Relaxed structures from a DFT study of W in place of Hf at the 180° domain wall on (010) in polar orthorhombic (Pca21) HfO2

They can include metastable forms and reference structures, such as a clean host or a free molecule. Learned potentials proposed many of the starting structures, and made any amorphous part.

The defect with the wall at one place (Hf55O112W, charge +2), relaxed in r2SCAN+rVV10:
168
Lattice="5.0433 5.2312 0 -5.0433 5.2312 0 0.0001 0.0002 35.0619" pbc="T T T"
O -1.237 1.371 0.217
O -3.758 6.495 0.217
O 1.285 6.494 0.217
O -1.237 6.601 0.218
Hf 0.055 2.806 1.173
Hf -2.466 5.058 1.171
Hf 2.577 5.058 1.171
Hf 0.056 8.036 1.172
O -3.114 3.284 2.101
O 1.929 3.285 2.101
O -0.593 4.576 2.101
O -0.593 9.808 2.101
O -0.596 1.952 2.883
O -3.119 5.907 2.882
O 1.925 5.907 2.882
O -0.596 7.184 2.883
Hf 0.06 0.181 3.852
Hf 0.061 5.412 3.852
Hf -2.461 7.676 3.851
Hf 2.582 7.676 3.851
O -1.203 3.862 4.787
O -3.725 3.992 4.787
O 1.319 3.992 4.787
O -1.203 9.094 4.787
O 1.316 1.376 5.219
O -1.206 6.478 5.219
O 3.837 6.478 5.219
O 1.316 6.607 5.219
Hf 0.059 2.794 6.167
Hf -2.463 5.057 6.166
Hf 2.581 5.057 6.166
Hf 0.059 8.026 6.167
O -3.12 3.285 7.123
O 1.923 3.285 7.123
O -0.6 4.565 7.124
O -0.6 9.796 7.124
O -0.603 1.953 7.905
O -3.125 5.894 7.905
O 1.918 5.894 7.905
O -0.603 7.184 7.905
Hf 0.043 0.181 8.847
Hf 0.043 5.412 8.847
Hf -2.478 7.664 8.845
Hf 2.565 7.664 8.846
O 1.27 3.865 9.788
O -1.251 3.977 9.789
O 3.792 3.977 9.79
O 1.27 9.097 9.788
O 1.297 1.367 10.245
O -1.225 6.475 10.244
O 3.818 6.475 10.244
O 1.297 6.598 10.245
Hf -0.005 2.792 11.145
Hf -2.526 5.048 11.144
Hf 2.516 5.048 11.144
Hf -0.005 8.023 11.145
O -1.874 3.283 12.132
O 0.647 4.555 12.131
O -1.874 8.514 12.133
O 0.649 9.785 12.133
O 0.619 1.946 12.908
O -1.904 5.887 12.908
O 3.14 5.89 12.907
O 0.617 7.178 12.909
Hf -0.043 0.171 13.823
Hf -0.045 5.4 13.825
Hf -2.565 7.663 13.824
Hf 2.476 7.665 13.822
O 1.233 3.845 14.818
O -1.289 3.984 14.824
O 3.757 3.987 14.822
O 1.231 9.079 14.827
O -1.317 1.378 15.239
O -3.84 6.451 15.248
O 1.205 6.455 15.243
O -1.316 6.609 15.244
Hf -0.043 2.773 16.145
Hf -2.564 5.049 16.149
Hf 2.483 5.056 16.139
Hf -0.042 8.009 16.144
O -1.865 3.304 17.19
O 3.174 3.309 17.18
O 0.663 4.518 17.171
O 0.664 9.743 17.211
O 0.608 1.925 17.919
O -1.914 5.902 17.905
O 3.133 5.908 17.907
O 0.606 7.161 17.909
Hf -0.089 0.162 18.838
Hf -0.071 5.379 18.803
Hf -2.607 7.673 18.81
Hf 2.428 7.665 18.83
O -1.316 3.999 19.846
O 1.197 3.818 19.858
O 3.716 4.001 19.858
O 1.188 9.049 19.953
O 1.15 6.403 20.235
O -1.359 6.611 20.231
O 1.149 1.193 20.298
O 3.667 6.624 20.258
Hf -2.555 5.071 21.146
Hf -0.095 2.774 21.162
Hf 2.44 5.045 21.168
Hf -0.105 7.939 21.162
O -1.925 3.316 22.19
O 3.132 3.282 22.178
O 0.65 4.478 22.239
O 0.526 9.824 22.368
O -1.894 5.929 22.863
O 3.273 5.879 22.925
O 0.68 7.136 22.852
O 0.515 1.854 22.956
Hf -2.631 7.677 23.829
W -0.08 0.165 23.892
Hf -0.09 5.407 23.875
Hf 2.453 7.699 23.875
O -1.358 4.049 24.846
O 3.755 4.148 24.77
O 1.123 9.1 24.767
O 1.202 3.787 24.872
O -3.917 6.314 25.117
O -1.284 1.404 25.186
O 1.192 6.464 25.222
O -1.378 6.706 25.204
Hf -0.088 2.819 26.257
Hf -2.586 5.074 26.266
Hf 2.433 5.094 26.258
Hf -0.067 8.017 26.257
O 3.164 3.336 27.144
O -1.901 3.314 27.166
O 0.625 4.564 27.186
O 0.647 9.771 27.17
O 0.72 1.897 27.826
O -1.824 5.958 27.874
O 3.206 5.965 27.875
O 0.678 7.156 27.886
Hf -0.023 0.179 28.922
Hf -0.024 5.416 28.945
Hf -2.54 7.696 28.917
Hf 2.491 7.694 28.944
O 1.217 3.849 29.823
O -1.308 4.02 29.826
O 3.738 4.02 29.82
O 1.213 9.088 29.832
O -1.268 1.392 30.242
O -3.793 6.483 30.225
O -1.275 6.629 30.245
O 1.253 6.483 30.252
Hf -0.03 2.804 31.255
Hf -2.557 5.071 31.254
Hf 2.494 5.065 31.255
Hf -0.033 8.038 31.259
O -1.891 3.292 32.159
O 3.153 3.292 32.162
O -4.414 4.585 32.161
O 0.632 4.582 32.158
O 0.669 1.951 32.931
O -1.855 5.918 32.934
O 3.188 5.92 32.933
O 0.664 7.186 32.937
Hf 0.009 0.19 33.936
Hf 0.01 5.421 33.933
Hf -2.512 7.678 33.935
Hf 2.531 7.679 33.933
O -1.209 3.87 34.822
O -3.731 3.997 34.824
O 1.312 3.996 34.823
O -1.209 9.101 34.823

The defect with the wall at one place (Hf55O112W, charge +2), relaxed in r2SCAN+rVV10:
168
Lattice="5.0433 5.2312 0 -5.0433 5.2312 0 0.0001 0.0002 35.0619" pbc="T T T"
O -1.236 1.366 0.234
O -3.757 6.474 0.233
O 1.287 6.474 0.233
O -1.236 6.597 0.234
Hf 0.066 2.791 1.133
Hf -2.454 5.046 1.133
Hf 2.588 5.047 1.132
Hf 0.067 8.022 1.133
O -3.107 3.281 2.121
O 1.936 3.281 2.12
O -0.585 4.554 2.119
O -0.588 9.784 2.121
O -0.557 1.945 2.896
O -3.078 5.888 2.895
O 1.966 5.886 2.896
O -0.555 7.177 2.896
Hf 0.105 0.17 3.81
Hf 0.106 5.399 3.813
Hf -2.415 7.664 3.81
Hf 2.627 7.662 3.811
O -1.172 3.844 4.805
O -3.695 3.986 4.809
O 1.35 3.982 4.812
O -1.169 9.077 4.815
O -1.142 1.219 5.235
O -1.144 6.453 5.23
O -3.665 6.608 5.226
O 1.378 6.607 5.231
Hf 0.104 2.771 6.133
Hf 2.625 5.048 6.137
Hf -2.422 5.055 6.127
Hf 0.103 8.007 6.132
O -3.113 3.308 7.168
O 1.926 3.303 7.178
O -0.602 4.516 7.159
O -0.603 9.741 7.2
O -0.547 1.923 7.906
O -3.073 5.907 7.894
O 1.974 5.901 7.892
O -0.545 7.159 7.896
Hf 0.151 0.161 8.827
Hf 0.132 5.377 8.791
Hf -2.366 7.664 8.818
Hf 2.669 7.671 8.798
O -1.136 3.816 9.848
O -3.655 4 9.847
O 1.377 3.997 9.835
O -1.127 9.046 9.943
O -1.089 6.401 10.223
O -3.605 6.623 10.247
O 1.42 6.61 10.218
O -1.087 1.191 10.287
Hf 2.616 5.07 11.136
Hf 0.157 2.772 11.152
Hf -2.379 5.044 11.157
Hf 0.167 7.937 11.152
O -3.073 3.282 12.169
O 1.985 3.315 12.182
O -0.591 4.475 12.231
O -0.467 9.821 12.361
O -0.621 7.133 12.841
O -0.455 1.853 12.947
O -3.214 5.877 12.916
O 1.953 5.929 12.852
Hf -2.351 2.444 13.819
W 0.143 0.163 13.883
Hf 0.15 5.406 13.866
Hf -2.392 7.698 13.867
O 1.419 4.049 14.839
O -3.694 4.147 14.763
O -1.062 9.097 14.761
O -1.141 3.785 14.866
O 3.979 6.311 15.108
O 1.347 1.404 15.179
O -1.129 6.461 15.213
O 1.44 6.706 15.195
Hf 0.149 2.818 16.25
Hf -2.372 5.094 16.252
Hf 2.647 5.073 16.259
Hf 0.129 8.015 16.25
O -3.104 3.336 17.139
O 1.961 3.314 17.161
O -0.565 4.563 17.181
O -0.588 9.769 17.165
O -0.66 1.895 17.818
O -3.147 5.965 17.868
O 1.884 5.958 17.867
O -0.618 7.154 17.879
Hf 0.085 0.178 18.916
Hf 0.085 5.415 18.939
Hf -2.43 7.693 18.938
Hf 2.601 7.696 18.911
O -1.155 3.848 19.818
O -3.677 4.019 19.814
O 1.37 4.019 19.82
O -1.152 9.087 19.827
O -1.189 1.251 20.219
O 1.329 1.392 20.236
O -1.191 6.482 20.247
O 1.336 6.628 20.239
Hf 0.092 2.804 21.25
Hf -2.433 5.064 21.25
Hf 2.618 5.071 21.249
Hf 0.095 8.037 21.254
O -3.092 3.291 22.157
O 1.952 3.291 22.154
O -0.572 4.582 22.153
O -0.568 9.816 22.156
O -0.608 1.95 22.925
O -3.127 5.919 22.927
O 1.916 5.918 22.928
O -0.602 7.185 22.931
Hf 0.053 0.19 23.93
Hf 0.052 5.42 23.928
Hf -2.469 7.679 23.927
Hf 2.573 7.677 23.93
O 1.27 3.869 24.816
O -1.251 3.995 24.817
O 3.792 3.996 24.818
O 1.27 9.101 24.817
O 1.298 1.371 25.273
O -1.225 6.494 25.273
O 3.819 6.495 25.273
O 1.298 6.601 25.274
Hf 0.006 2.805 26.228
Hf -2.516 5.057 26.227
Hf 2.527 5.057 26.227
Hf 0.005 8.036 26.228
O -1.869 3.284 27.156
O -4.39 4.576 27.156
O 0.654 4.576 27.156
O -1.869 8.515 27.156
O 0.657 1.952 27.938
O -1.864 5.906 27.937
O 3.179 5.906 27.937
O 0.656 7.183 27.938
Hf 0.001 0.181 28.907
Hf 0.001 5.412 28.907
Hf -2.521 7.675 28.906
Hf 2.522 7.675 28.906
O 1.264 3.862 29.84
O -1.257 3.991 29.84
O 3.786 3.991 29.84
O 1.264 9.093 29.84
O -1.255 1.375 30.273
O -3.776 6.478 30.273
O 1.267 6.478 30.273
O -1.255 6.606 30.273
Hf 0.002 2.794 31.219
Hf -2.52 5.056 31.218
Hf 2.524 5.056 31.218
Hf 0.002 8.025 31.219
O -1.862 3.284 32.175
O -4.383 4.564 32.176
O 0.66 4.564 32.175
O -1.862 8.515 32.175
O 0.664 1.952 32.957
O -1.857 5.893 32.957
O 3.186 5.893 32.957
O 0.664 7.184 32.957
Hf 0.018 0.18 33.898
Hf 0.017 5.411 33.898
Hf -2.504 7.663 33.897
Hf 2.539 7.663 33.897
O -1.209 3.864 34.838
O -3.731 3.976 34.84
O 1.312 3.976 34.839
O -1.209 9.096 34.838

The defect with the wall at one place (Hf55O112W, charge +2), relaxed in r2SCAN+rVV10:
168
Lattice="5.0433 5.2312 0 -5.0433 5.2312 0 0.0001 0.0002 35.0619" pbc="T T T"
O -1.257 1.367 0.229
O -3.778 6.484 0.228
O 1.265 6.484 0.228
O -1.257 6.599 0.229
Hf 0.038 2.797 1.156
Hf -2.483 5.051 1.155
Hf 2.56 5.051 1.155
Hf 0.038 8.029 1.156
O -3.133 3.281 2.112
O 1.91 3.281 2.112
O -0.612 4.565 2.112
O -0.612 9.797 2.112
O -0.602 1.95 2.894
O -3.125 5.894 2.893
O 1.918 5.894 2.893
O -0.602 7.181 2.894
Hf 0.052 0.175 3.835
Hf 0.052 5.407 3.835
Hf -2.47 7.667 3.834
Hf 2.574 7.667 3.834
O -1.219 3.856 4.797
O -3.741 3.983 4.797
O 1.302 3.983 4.797
O -1.219 9.087 4.796
O 1.314 1.37 5.229
O -1.208 6.468 5.229
O 3.835 6.469 5.229
O 1.314 6.602 5.23
Hf 0.049 2.786 6.149
Hf -2.473 5.051 6.148
Hf 2.57 5.051 6.149
Hf 0.047 8.016 6.149
O -3.136 3.284 7.135
O 1.911 3.281 7.133
O -0.614 4.551 7.135
O -0.613 9.783 7.133
O -0.605 1.949 7.913
O -3.127 5.883 7.915
O 1.917 5.884 7.915
O -0.604 7.18 7.915
Hf 0.042 0.174 8.827
Hf 0.041 5.404 8.831
Hf -2.48 7.655 8.829
Hf 2.562 7.658 8.828
O 1.27 3.859 9.793
O -1.251 3.964 9.801
O 3.793 3.967 9.798
O 1.268 9.095 9.803
O 1.298 1.361 10.259
O -1.223 6.463 10.255
O 3.82 6.464 10.25
O 1.299 6.596 10.255
Hf -0.012 2.778 11.129
Hf -2.532 5.039 11.132
Hf 2.515 5.045 11.123
Hf -0.01 8.015 11.128
O 0.658 4.537 12.134
O -1.874 8.517 12.143
O -1.87 3.282 12.153
O 0.658 9.761 12.174
O 0.6 1.938 12.922
O -1.923 5.883 12.91
O 3.125 5.89 12.91
O 0.597 7.175 12.914
Hf -0.077 0.164 13.824
Hf -0.059 5.381 13.788
Hf -2.596 7.666 13.795
Hf 2.439 7.658 13.815
O 1.21 3.822 14.835
O -1.303 3.99 14.822
O 3.728 3.992 14.835
O 1.2 9.053 14.931
O 1.166 6.406 15.223
O -1.342 6.604 15.218
O 3.683 6.616 15.246
O -3.878 6.427 15.285
Hf -0.083 2.774 16.143
Hf 2.453 5.041 16.148
Hf -2.542 5.068 16.126
Hf -0.093 7.939 16.143
O -1.918 3.311 17.17
O 3.14 3.279 17.159
O 0.659 4.476 17.221
O 0.532 9.823 17.35
O -1.89 5.926 17.846
O 0.684 7.134 17.837
O 0.52 1.853 17.939
O 3.278 5.876 17.909
Hf -2.628 7.675 18.811
W -0.078 0.163 18.873
Hf -0.086 5.405 18.858
Hf 2.457 7.697 18.858
O -1.357 4.048 19.829
O 3.758 4.146 19.754
O 1.125 9.098 19.751
O 1.204 3.785 19.855
O -3.916 6.312 20.099
O -1.283 1.403 20.169
O 1.193 6.461 20.205
O -1.376 6.705 20.186
Hf -0.088 2.818 21.241
Hf -2.586 5.073 21.249
Hf 2.434 5.092 21.241
Hf -0.067 8.016 21.24
O 3.166 3.336 22.13
O -1.899 3.314 22.152
O 0.627 4.561 22.172
O 0.649 9.768 22.156
O 0.719 1.893 22.808
O -1.826 5.958 22.856
O 3.205 5.966 22.857
O 0.676 7.153 22.868
Hf -0.031 0.176 23.905
Hf -0.032 5.413 23.928
Hf -2.547 7.697 23.901
Hf 2.483 7.694 23.927
O 1.206 3.843 24.814
O -1.319 4.023 24.816
O 3.728 4.023 24.81
O 1.203 9.082 24.823
O -1.275 1.398 25.222
O -3.8 6.476 25.206
O 1.246 6.476 25.233
O -1.282 6.634 25.226
Hf -0.037 2.8 26.243
Hf -2.564 5.074 26.243
Hf 2.487 5.067 26.243
Hf -0.04 8.033 26.247
O -1.878 3.306 27.166
O 3.166 3.306 27.169
O -4.401 4.569 27.168
O 0.646 4.566 27.166
O 0.676 1.931 27.898
O -1.849 5.936 27.902
O 3.194 5.938 27.901
O 0.67 7.166 27.905
Hf -0.02 0.181 28.923
Hf -0.019 5.411 28.921
Hf -2.54 7.685 28.922
Hf 2.502 7.687 28.92
O 1.23 3.857 29.836
O -1.291 4.007 29.837
O 3.752 4.007 29.837
O 1.23 9.089 29.837
O -1.274 1.385 30.259
O -3.795 6.48 30.259
O 1.248 6.479 30.26
O -1.274 6.615 30.26
Hf -0.027 2.8 31.241
Hf -2.549 5.061 31.24
Hf 2.494 5.061 31.239
Hf -0.027 8.031 31.241
O -1.891 3.286 32.171
O 3.152 3.285 32.171
O 0.631 4.574 32.171
O 0.631 9.805 32.171
O 0.647 1.952 32.949
O -1.874 5.905 32.949
O 3.169 5.905 32.949
O 0.647 7.183 32.949
Hf -0.006 0.184 33.919
Hf -0.006 5.415 33.92
Hf -2.527 7.671 33.918
Hf 2.516 7.671 33.919
O -1.23 3.867 34.834
O -3.753 3.985 34.835
O 1.291 3.985 34.835
O -1.23 9.098 34.834

The defect with the wall at one place (Hf55O112W, charge +2), relaxed in r2SCAN+rVV10:
168
Lattice="5.0433 5.2312 0 -5.0433 5.2312 0 0.0001 0.0002 35.0619" pbc="T T T"
O -1.265 1.367 0.229
O -3.786 6.484 0.228
O 1.257 6.484 0.228
O -1.265 6.598 0.229
Hf 0.029 2.796 1.157
Hf -2.493 5.052 1.156
Hf 2.55 5.052 1.156
Hf 0.029 8.028 1.157
O -3.146 3.282 2.114
O 1.898 3.282 2.114
O -0.625 4.564 2.114
O -0.625 9.795 2.114
O -0.616 1.95 2.893
O -3.138 5.895 2.893
O 1.905 5.895 2.893
O -0.616 7.181 2.893
Hf 0.04 0.175 3.836
Hf 0.04 5.406 3.835
Hf -2.482 7.667 3.834
Hf 2.561 7.667 3.835
O -1.233 3.853 4.804
O -3.755 3.987 4.803
O 1.288 3.987 4.803
O -1.233 9.084 4.803
O 1.3 1.377 5.227
O -1.222 6.462 5.227
O 3.821 6.463 5.227
O 1.3 6.608 5.227
Hf 0.031 2.783 6.154
Hf -2.491 5.055 6.152
Hf 2.552 5.055 6.153
Hf 0.029 8.014 6.153
O -3.179 3.3 7.158
O 1.868 3.298 7.155
O -0.657 4.536 7.158
O -0.656 9.768 7.156
O -0.639 1.933 7.899
O -3.162 5.9 7.899
O 1.881 5.899 7.899
O -0.64 7.164 7.898
Hf 0.038 0.166 8.831
Hf 0.034 5.399 8.833
Hf -2.486 7.664 8.831
Hf 2.557 7.665 8.83
O -1.247 3.844 9.829
O -3.762 3.986 9.836
O 1.277 3.982 9.826
O -1.241 9.076 9.826
O 3.83 6.455 10.249
O 1.309 1.372 10.255
O -1.216 6.456 10.251
O 1.309 6.609 10.252
Hf 2.557 5.05 11.145
Hf 0.03 2.774 11.151
Hf -2.491 5.052 11.157
Hf 0.032 8.012 11.155
O -3.174 3.301 12.195
O 1.882 3.286 12.164
O -0.636 4.538 12.152
O -0.639 9.775 12.168
O -0.621 1.945 12.946
O 1.91 5.885 12.924
O -0.622 7.176 12.933
O -3.142 5.876 12.959
Hf 0.026 0.167 13.843
Hf 0.049 5.394 13.809
Hf -2.497 7.66 13.831
Hf 2.549 7.654 13.849
O 1.258 3.857 14.824
O -1.256 3.966 14.813
O 3.776 3.964 14.826
O 1.241 9.098 14.923
O 1.293 1.361 15.318
O -1.215 6.452 15.255
O 3.81 6.455 15.281
O 1.29 6.574 15.256
Hf -0.037 2.788 16.144
Hf 2.504 5.03 16.148
Hf -2.501 5.065 16.131
Hf -0.042 7.95 16.145
O -1.913 3.285 17.148
O -1.896 8.49 17.143
O 0.664 4.499 17.201
O 0.532 9.837 17.338
O -1.9 5.906 17.877
O 3.272 5.863 17.934
O 0.67 7.15 17.867
O 0.515 1.862 17.956
Hf -2.606 7.669 18.816
W -0.064 0.169 18.878
Hf -0.07 5.408 18.864
Hf 2.472 7.694 18.86
O 1.143 9.111 19.745
O 1.221 3.792 19.847
O -1.34 4.036 19.825
O 3.776 4.134 19.754
O -3.9 6.322 20.109
O -1.267 1.394 20.177
O 1.212 6.468 20.213
O -1.357 6.696 20.195
Hf -0.071 2.817 21.239
Hf -2.571 5.069 21.248
Hf 2.45 5.088 21.241
Hf -0.051 8.018 21.239
O -1.887 3.309 22.149
O 3.176 3.331 22.129
O 0.637 4.562 22.168
O 0.661 9.769 22.154
O 0.723 1.895 22.813
O -1.822 5.953 22.86
O 3.21 5.961 22.86
O 0.681 7.154 22.872
Hf -0.022 0.175 23.907
Hf -0.023 5.412 23.928
Hf -2.539 7.694 23.901
Hf 2.492 7.691 23.926
O 1.214 3.842 24.813
O -1.311 4.021 24.816
O 3.736 4.021 24.81
O 1.211 9.081 24.822
O -1.267 1.395 25.223
O -3.792 6.475 25.207
O 1.253 6.475 25.233
O -1.274 6.631 25.226
Hf -0.031 2.799 26.242
Hf -2.558 5.071 26.242
Hf 2.493 5.065 26.243
Hf -0.034 8.032 26.246
O -1.873 3.304 27.166
O 3.171 3.303 27.168
O -4.396 4.568 27.167
O 0.65 4.565 27.165
O 0.678 1.929 27.898
O -1.847 5.935 27.902
O 3.196 5.936 27.901
O 0.672 7.164 27.904
Hf -0.019 0.18 28.922
Hf -0.018 5.41 28.92
Hf -2.539 7.684 28.922
Hf 2.503 7.685 28.92
O 1.23 3.856 29.836
O -1.291 4.006 29.837
O 3.752 4.006 29.837
O 1.23 9.088 29.836
O -1.274 1.383 30.258
O -3.795 6.479 30.259
O 1.248 6.478 30.259
O -1.274 6.613 30.26
Hf -0.029 2.8 31.24
Hf -2.55 5.06 31.239
Hf 2.493 5.06 31.239
Hf -0.028 8.03 31.24
O -1.894 3.284 32.171
O 3.149 3.284 32.17
O 0.629 4.573 32.171
O 0.629 9.804 32.171
O 0.642 1.951 32.949
O -1.878 5.905 32.949
O 3.165 5.905 32.948
O 0.642 7.182 32.949
Hf -0.012 0.183 33.919
Hf -0.012 5.414 33.919
Hf -2.533 7.67 33.918
Hf 2.51 7.67 33.918
O -1.238 3.867 34.835
O -3.76 3.984 34.836
O 1.283 3.984 34.836
O -1.238 9.098 34.835

The defect with the wall at one place (Hf55O112W, charge +2), relaxed in r2SCAN+rVV10:
168
Lattice="5.0433 5.2312 0 -5.0433 5.2312 0 0.0001 0.0002 35.0619" pbc="T T T"
O -1.212 1.365 0.223
O -3.733 6.483 0.223
O 1.31 6.483 0.223
O -1.212 6.597 0.223
Hf 0.083 2.796 1.152
Hf -2.439 5.051 1.151
Hf 2.604 5.051 1.151
Hf 0.082 8.027 1.152
O -3.092 3.282 2.11
O 1.951 3.282 2.11
O -0.571 4.563 2.11
O -0.571 9.794 2.11
O -0.562 1.949 2.888
O -3.084 5.895 2.888
O 1.959 5.895 2.888
O -0.562 7.18 2.888
Hf 0.096 0.175 3.832
Hf 0.095 5.406 3.831
Hf -2.426 7.668 3.831
Hf 2.617 7.668 3.831
O -1.177 3.853 4.8
O -3.699 3.988 4.801
O 1.344 3.988 4.8
O -1.177 9.084 4.8
O -1.166 1.231 5.223
O -1.166 6.463 5.223
O -3.687 6.61 5.223
O 1.356 6.61 5.223
Hf 2.608 5.056 6.15
Hf 0.086 2.784 6.15
Hf -2.435 5.056 6.15
Hf 0.087 8.015 6.151
O -3.124 3.302 7.158
O 1.919 3.302 7.156
O -0.602 4.537 7.155
O -0.605 9.766 7.158
O -0.586 1.933 7.894
O -3.106 5.905 7.893
O 1.938 5.902 7.894
O -0.583 7.164 7.894
Hf 0.095 0.17 8.828
Hf 0.097 5.398 8.83
Hf -2.424 7.669 8.828
Hf 2.617 7.667 8.829
O -1.183 3.841 9.829
O -3.706 3.994 9.834
O 1.339 3.99 9.836
O -1.181 9.075 9.839
O -1.153 6.453 10.246
O -3.674 6.616 10.242
O 1.369 6.614 10.247
O -1.151 1.218 10.251
Hf 0.091 2.774 11.155
Hf -2.434 5.06 11.15
Hf 2.612 5.053 11.159
Hf 0.09 8.01 11.154
O -3.127 3.31 12.188
O 1.911 3.306 12.197
O -0.614 4.524 12.176
O -0.618 9.747 12.218
O -0.575 1.929 12.929
O -3.097 5.91 12.918
O 1.949 5.902 12.917
O -0.57 7.167 12.921
Hf 0.101 5.385 13.816
Hf -2.397 7.668 13.842
Hf 2.636 7.672 13.822
Hf 0.117 0.168 13.85
O -1.169 3.83 14.852
O -3.69 3.997 14.859
O 1.344 3.996 14.851
O -1.161 9.065 14.957
O 1.382 6.604 15.25
O -1.125 1.206 15.317
O -1.125 6.421 15.255
O -3.643 6.619 15.27
Hf 0.12 2.785 16.162
Hf -2.413 5.044 16.171
Hf 2.581 5.074 16.166
Hf 0.134 7.952 16.17
O -3.055 3.256 17.146
O 1.98 3.296 17.173
O -0.577 4.507 17.207
O -0.458 9.839 17.348
O 1.942 5.911 17.918
O -0.627 7.166 17.896
O -0.49 1.863 17.994
O -3.229 5.855 17.956
W 0.044 0.194 18.91
Hf 0.081 5.415 18.888
Hf -2.47 7.655 18.872
Hf 2.593 7.7 18.865
O 3.844 4.077 19.747
O 1.213 9.198 19.691
O 1.304 3.853 19.815
O -1.249 3.983 19.805
O 1.256 1.324 20.199
O 3.889 6.419 20.181
O -1.214 6.502 20.242
O 1.348 6.669 20.245
Hf 0.021 2.822 21.229
Hf -2.492 5.067 21.228
Hf 2.52 5.064 21.229
Hf 0.016 8.037 21.232
O -1.859 3.271 22.107
O -4.356 4.564 22.117
O 0.662 4.585 22.127
O -1.861 8.515 22.089
O 0.704 1.934 22.874
O -1.832 5.918 22.892
O 3.222 5.931 22.872
O 0.676 7.174 22.894
Hf 0.025 0.178 23.905
Hf 0.017 5.412 23.924
Hf -2.5 7.684 23.907
Hf 2.539 7.686 23.913
O 1.263 3.852 24.803
O -1.261 4.005 24.803
O 3.785 4.007 24.794
O 1.263 9.086 24.808
O -1.222 1.384 25.22
O -3.743 6.477 25.22
O 1.301 6.476 25.227
O -1.225 6.618 25.229
Hf 0.017 2.795 26.235
Hf -2.506 5.064 26.236
Hf 2.542 5.062 26.233
Hf 0.018 8.029 26.237
O -1.827 3.297 27.158
O -4.349 4.564 27.158
O 0.696 4.563 27.156
O -1.826 8.529 27.157
O 0.72 1.929 27.897
O -1.803 5.928 27.899
O 3.241 5.929 27.896
O 0.718 7.161 27.898
Hf 0.03 0.177 28.916
Hf 0.031 5.407 28.914
Hf -2.49 7.681 28.915
Hf 2.552 7.681 28.914
O 1.28 3.854 29.829
O -1.241 4.002 29.83
O 3.801 4.002 29.83
O 1.28 9.085 29.83
O -1.224 1.379 30.253
O -3.745 6.477 30.253
O 1.298 6.476 30.253
O -1.224 6.611 30.254
Hf 0.022 2.797 31.234
Hf -2.499 5.057 31.233
Hf 2.543 5.057 31.234
Hf 0.022 8.028 31.234
O -1.842 3.282 32.165
O -4.364 4.571 32.165
O 0.68 4.57 32.165
O -1.842 8.513 32.165
O 0.695 1.949 32.943
O -1.827 5.903 32.943
O 3.217 5.903 32.943
O 0.695 7.18 32.943
Hf 0.041 0.182 33.914
Hf 0.041 5.413 33.914
Hf -2.481 7.668 33.913
Hf 2.562 7.668 33.913
O -1.185 3.865 34.83
O -3.707 3.983 34.83
O 1.336 3.983 34.831
O -1.185 9.097 34.83
